Relaxed structures: F-43m BeTe(110) on I4/mmm Sr3Ti2O7(001)

2 cells of BeTe(110) on 3 of Sr3Ti2O7(001), with [1-10] along [010]; the film is strained by +3.5% and −2.4% in the plane and −0.7% along its normal. The learned potential PET-MAD placed the film on the substrate, for up to three pairs of terminations. DFT then relaxed up to 6 Å on each side of the interface, with the rest of the substrate held and the rest of the film rigid, and the same atoms of each slab alone.

The interface (20 Be, 42 O, 18 Sr, 20 Te and 12 Ti atoms), relaxed in r2SCAN+rVV10:
112
Lattice="3.896 0 0 0 11.6881 0 0 0 53.76" pbc="T T F"
O 3.892 3.893 7.335
O 3.892 7.789 7.335
O 3.892 11.685 7.335
Sr 1.956 1.952 7.535
Sr 1.956 5.848 7.535
Sr 1.956 9.744 7.535
Ti 0.005 0.002 9.244
Ti 0.005 3.898 9.244
Ti 0.005 7.794 9.244
O 3.895 1.946 9.284
O 1.947 3.894 9.284
O 3.895 5.842 9.284
O 1.947 7.79 9.284
O 3.895 9.738 9.284
O 1.947 11.686 9.284
Sr 1.953 1.949 11.266
O 3.894 3.894 11.252
Sr 1.953 5.845 11.266
O 3.894 7.79 11.252
Sr 1.953 9.741 11.266
O 3.894 11.686 11.252
Ti 0 0 13.221
O 1.948 0 13.191
O 0 1.948 13.191
Ti 0 3.896 13.221
O 1.948 3.896 13.191
O 0 5.844 13.191
Ti 0 7.792 13.221
O 1.948 7.792 13.191
O 0 9.74 13.191
Sr 1.948 1.948 14.989
Sr 1.948 5.844 14.989
Sr 1.948 9.74 14.989
O 0 0 15.177
O 0 3.896 15.177
O 0 7.792 15.177
O 1.948 1.948 17.464
O 1.948 5.844 17.464
O 1.948 9.74 17.464
Sr 0 0 17.652
Sr 0 3.896 17.652
Sr 0 7.792 17.652
Ti 1.948 1.948 19.421
Ti 1.948 5.844 19.421
Ti 1.948 9.74 19.421
O 1.948 0 19.45
O 0 1.948 19.45
O 1.948 3.896 19.45
O 0 5.844 19.45
O 1.948 7.792 19.45
O 0 9.74 19.45
Sr 3.896 0.001 21.384
O 1.948 1.955 21.408
Sr 3.895 3.889 21.385
O 1.948 5.83 21.397
Sr 3.896 7.798 21.375
O 1.948 9.744 21.387
O 1.948 -0.001 23.348
O 0 5.842 23.349
O 1.948 7.792 23.331
O 3.895 9.741 23.344
Ti 1.947 1.939 23.413
O 3.896 1.947 23.379
O 1.948 3.892 23.39
Ti 1.947 5.849 23.386
Ti 1.947 9.742 23.386
Sr 3.895 3.921 25.099
Sr 3.895 7.787 25.084
Sr 3.895 11.669 25.125
O 1.947 1.896 25.344
O 1.948 5.885 25.308
O 1.947 9.738 25.29
Te 3.88 3.237 28.439
Te 3.88 9.114 28.385
Be 1.932 2.014 28.899
Be 1.932 7.913 28.965
Be 3.881 10.442 30.447
Te 1.933 0.219 30.475
Be 3.881 4.613 30.452
Te 1.933 6.078 30.481
Be 1.931 1.699 32.463
Te 3.879 3.175 32.457
Be 1.931 7.541 32.468
Te 3.879 9.016 32.458
Te 1.929 0.247 34.438
Be 3.877 4.617 34.439
Te 1.929 6.091 34.438
Be 3.877 10.461 34.439
Be 1.929 1.695 36.421
Te 3.877 3.169 36.42
Be 1.929 7.539 36.421
Te 3.877 9.013 36.42
Te 1.929 0.247 38.403
Be 3.877 4.617 38.404
Te 1.929 6.091 38.403
Be 3.877 10.461 38.404
Be 1.929 1.695 40.386
Te 3.877 3.169 40.385
Be 1.929 7.539 40.386
Te 3.877 9.013 40.385
Be 3.878 4.626 42.346
Be 3.878 10.47 42.346
Te 1.931 0.256 42.364
Te 1.931 6.1 42.364
Te 3.879 3.161 44.322
Te 3.879 9.005 44.322
Be 1.931 1.689 44.391
Be 1.931 7.533 44.391
Be 3.877 5.033 45.793
Be 3.877 10.877 45.793
Te 1.931 0.343 46.436
Te 1.931 6.187 46.436

The strained slab of F-43m BeTe(110) alone (20 Be and 20 Te atoms), relaxed in r2SCAN+rVV10:
40
Lattice="3.896 0 0 0 11.6881 0 0 0 32" pbc="T T F"
Te 3.873 3.268 6.976
Te 3.873 9.111 6.976
Be 1.924 2.114 7.619
Be 1.924 7.957 7.618
Be 3.873 4.614 9.021
Be 3.873 10.458 9.021
Te 1.925 0.241 9.09
Te 1.925 6.086 9.089
Te 3.873 3.18 11.048
Te 3.873 9.024 11.048
Be 1.924 1.707 11.065
Be 1.924 7.551 11.065
Te 1.924 0.249 13.026
Be 3.871 4.619 13.027
Te 1.924 6.093 13.026
Be 3.871 10.463 13.027
Be 1.923 1.697 15.01
Te 3.872 3.171 15.009
Be 1.923 7.541 15.01
Te 3.872 9.015 15.009
Te 1.924 0.249 16.991
Be 3.871 4.619 16.992
Te 1.924 6.093 16.991
Be 3.871 10.463 16.992
Be 1.923 1.697 18.975
Te 3.872 3.171 18.974
Be 1.923 7.541 18.975
Te 3.872 9.015 18.974
Be 3.872 4.628 20.935
Be 3.872 10.472 20.935
Te 1.925 0.258 20.952
Te 1.925 6.102 20.952
Te 3.874 3.163 22.91
Te 3.874 9.007 22.91
Be 1.925 1.691 22.979
Be 1.925 7.536 22.979
Be 3.872 5.035 24.382
Be 3.872 10.879 24.382
Te 1.925 0.345 25.024
Te 1.925 6.189 25.024
